Relaxed structures from a DFT study of GaCl3 adsorbed on hydroxylated monoclinic HfO2(-111), with 2.3 terminal OH and 2.3 bridging OH per nm²

They can include metastable forms and reference structures, such as a clean host or a free molecule. Learned potentials proposed many of the starting structures, and made any amorphous part.

A slab (Cl3GaH12Hf36O78), relaxed in r2SCAN+rVV10 with the first 45 atoms held:
130
Lattice="11.8704 0 0 -4.9449 11.0328 0 0 0 32" pbc="T T F"
H 5.751 0.775 5.004
H 0.148 4.439 5
H 6.411 8.122 5.001
O 6.536 0.742 5.556
O 0.933 4.409 5.553
O 7.196 8.091 5.554
H 7.313 2.317 5.789
H 1.708 5.995 5.787
H -3.897 9.674 5.787
O 7.827 3.063 6.194
O 2.221 6.74 6.193
O -3.384 10.418 6.194
O 10.59 0.437 6.717
O 4.985 4.115 6.717
O -0.62 7.793 6.717
O 4.18 0.523 6.891
O -1.425 4.201 6.891
O 4.84 7.878 6.891
O 1.743 1.992 7.309
Hf 9.5 2.307 7.263
O 8.008 5.67 7.308
Hf 3.895 5.984 7.263
O 2.403 9.348 7.307
Hf -1.71 9.662 7.263
Hf 6.26 0.164 7.485
O 8.253 0.694 7.528
Hf 3.756 2.563 7.468
Hf 0.655 3.841 7.484
O 2.648 4.372 7.528
Hf -1.849 6.241 7.467
Hf 6.92 7.519 7.484
O -2.957 8.05 7.527
Hf 4.416 9.918 7.467
Hf 0.508 0.409 7.787
Hf 6.774 4.087 7.787
Hf 1.168 7.764 7.787
O 5.817 2.115 8.188
O 0.213 5.793 8.187
O 6.478 9.47 8.187
O -0.555 2.245 8.378
O 5.71 5.923 8.378
O 0.104 9.6 8.378
O 8.502 3.201 8.729
O 2.897 6.879 8.728
O -2.708 10.556 8.728
O 3.696 2.76 9.429
O -1.909 6.448 9.438
O 4.364 10.121 9.434
O 6.606 0.141 9.79
O 1.006 3.823 9.785
O 7.286 7.514 9.802
O 0.209 0.29 9.944
O 6.472 3.982 9.936
O 0.86 7.661 9.943
Hf 5.493 1.977 10.291
Hf -0.121 5.66 10.309
Hf 6.152 9.331 10.292
Hf -0.266 2.276 10.542
Hf 5.999 5.962 10.54
O 4.222 0.413 10.619
O -1.382 4.084 10.607
O 4.883 7.772 10.598
Hf 0.383 9.634 10.587
O 9.63 1.67 10.671
Hf 8.513 3.484 10.75
O 4.026 5.367 10.673
Hf 2.901 7.18 10.747
O -1.597 9.032 10.688
Hf -2.687 10.853 10.751
Hf 8.356 0.118 10.979
Hf 2.757 3.808 10.967
Hf -2.826 7.45 11.01
O 1.775 1.789 11.352
O 8.04 5.464 11.359
O 2.419 9.16 11.351
O 7.231 1.943 11.49
O 1.633 5.638 11.488
O -3.977 9.308 11.551
O 4.555 3.017 11.828
O -1.065 6.652 11.873
O 5.211 10.335 11.855
O -0.28 2.538 12.567
O 6.007 6.262 12.569
O 0.329 9.87 12.628
O 8.803 3.483 12.902
O 3.221 7.199 12.902
O -2.376 10.873 12.95
O 2.421 3.69 13.044
O -3.158 7.342 13.129
O 3.091 11.025 13.072
Hf 1.472 1.702 13.498
Hf 7.741 5.331 13.487
Hf 2.112 9.036 13.491
Hf -3.627 9.315 13.724
O 5.594 1.407 13.757
Hf 7.593 1.918 13.816
Hf 4.495 3.251 13.783
O -0.008 5.052 13.761
Hf 1.988 5.607 13.794
Hf 5.14 10.574 13.812
Hf -1.1 6.832 13.9
O 0.91 7.436 13.928
O 6.282 8.764 13.853
O 0.247 0.1 13.987
Hf -1.263 3.445 14.044
O 6.511 3.774 13.968
Hf 4.996 7.148 14.03
Hf -0.592 10.904 14.159
O 9.673 1.552 14.413
O 4.075 5.266 14.389
O 3.258 1.754 14.502
O 9.5 5.262 14.538
O -1.627 8.919 14.557
O 3.927 9.014 14.552
O 0.427 2.703 15.087
O 6.674 6.331 15.102
O 1.166 10.052 15.055
H 0.944 3.451 15.495
H 7.228 6.961 15.587
H 1.645 10.751 15.558
O 7.316 1.383 15.743
O 1.737 4.963 15.698
O -3.746 8.84 15.829
H 8.068 1.396 16.34
H 2.496 4.94 16.287
H 7.445 9.06 16.476
Cl -0.738 6.953 16.58
Ga -1.994 8.807 16.619
Cl -1.172 10.915 16.738
Cl -2.793 8.668 18.666

A slab (Cl3GaH12Hf36O78), relaxed in r2SCAN+rVV10 with the first 45 atoms held:
130
Lattice="11.8704 0 0 -4.9449 11.0328 0 0 0 32" pbc="T T F"
H 5.751 0.775 5.004
H 0.148 4.439 5
H 6.411 8.122 5.001
O 6.536 0.742 5.556
O 0.933 4.409 5.553
O 7.196 8.091 5.554
H 7.313 2.317 5.789
H 1.708 5.995 5.787
H -3.897 9.674 5.787
O 7.827 3.063 6.194
O 2.221 6.74 6.193
O -3.384 10.418 6.194
O 10.59 0.437 6.717
O 4.985 4.115 6.717
O -0.62 7.793 6.717
O 4.18 0.523 6.891
O -1.425 4.201 6.891
O 4.84 7.878 6.891
O 1.743 1.992 7.309
Hf 9.5 2.307 7.263
O 8.008 5.67 7.308
Hf 3.895 5.984 7.263
O 2.403 9.348 7.307
Hf -1.71 9.662 7.263
Hf 6.26 0.164 7.485
O 8.253 0.694 7.528
Hf 3.756 2.563 7.468
Hf 0.655 3.841 7.484
O 2.648 4.372 7.528
Hf -1.849 6.241 7.467
Hf 6.92 7.519 7.484
O -2.957 8.05 7.527
Hf 4.416 9.918 7.467
Hf 0.508 0.409 7.787
Hf 6.774 4.087 7.787
Hf 1.168 7.764 7.787
O 5.817 2.115 8.188
O 0.213 5.793 8.187
O 6.478 9.47 8.187
O -0.555 2.245 8.378
O 5.71 5.923 8.378
O 0.104 9.6 8.378
O 8.502 3.201 8.729
O 2.897 6.879 8.728
O -2.708 10.556 8.728
O 3.707 2.768 9.438
O -1.906 6.455 9.431
O 4.357 10.124 9.436
O 6.622 0.158 9.799
O 1.009 3.824 9.789
O 7.272 7.505 9.785
O 0.2 0.305 9.944
O 6.476 3.97 9.946
O 0.862 7.655 9.935
Hf 5.49 1.977 10.295
Hf -0.114 5.658 10.292
Hf 6.148 9.335 10.306
Hf 6 5.956 10.544
Hf 0.392 9.637 10.54
O 4.222 0.417 10.605
Hf -0.272 2.284 10.576
O -1.386 4.095 10.59
O 4.884 7.759 10.612
O 9.62 1.68 10.699
Hf 8.524 3.507 10.748
O 4.026 5.345 10.676
Hf 2.907 7.153 10.745
O -1.58 9.046 10.685
Hf -2.709 10.855 10.749
Hf 8.382 0.096 10.999
Hf 2.752 3.793 10.991
Hf -2.852 7.487 10.985
O 8.038 5.483 11.345
O 2.433 9.13 11.343
O 1.769 1.801 11.351
O 7.242 1.95 11.546
O 1.624 5.622 11.499
O -3.977 9.313 11.492
O -1.054 6.686 11.841
O 4.56 2.98 11.865
O 5.19 10.32 11.868
O -0.278 2.589 12.598
O 5.989 6.214 12.577
O 0.417 9.942 12.569
O 8.819 3.566 12.917
O 3.192 7.171 12.903
O -2.398 10.886 12.912
O 2.441 3.672 13.083
O -3.195 7.361 13.08
O 3.058 10.979 13.104
Hf 1.452 1.697 13.499
Hf 7.747 5.372 13.496
Hf 2.15 9.008 13.467
Hf 7.614 1.944 13.703
O 5.634 1.378 13.846
Hf 4.503 3.211 13.826
O -0.005 5.08 13.781
Hf 1.986 5.591 13.83
Hf -1.108 6.909 13.8
O 6.259 8.738 13.803
Hf -3.615 9.298 13.828
O 0.234 0.1 13.916
Hf 5.144 10.553 13.874
O 6.531 3.76 14.006
Hf 5.001 7.136 14.04
O 0.919 7.457 14.04
Hf -0.627 10.831 14.008
Hf -1.273 3.505 14.136
O 9.637 1.565 14.272
O -1.506 8.922 14.347
O 4.077 5.237 14.42
O -2.344 5.405 14.531
O 3.888 8.948 14.547
O 3.268 1.669 14.551
O 0.464 2.695 15.083
O 6.694 6.378 15.11
O 1.029 10.023 15.163
H 0.96 3.413 15.548
H 7.236 7.059 15.552
O 7.479 1.276 15.769
O 1.728 5.025 15.758
O -3.734 8.948 15.788
H 0.792 9.316 15.775
H 6.858 0.526 15.859
H 2.509 4.995 16.317
H 7.413 9.255 16.341
Cl 5.398 10.748 16.642
Cl 9.695 3.382 16.74
Ga 8.867 1.343 16.993
Cl 8.077 1.089 18.96
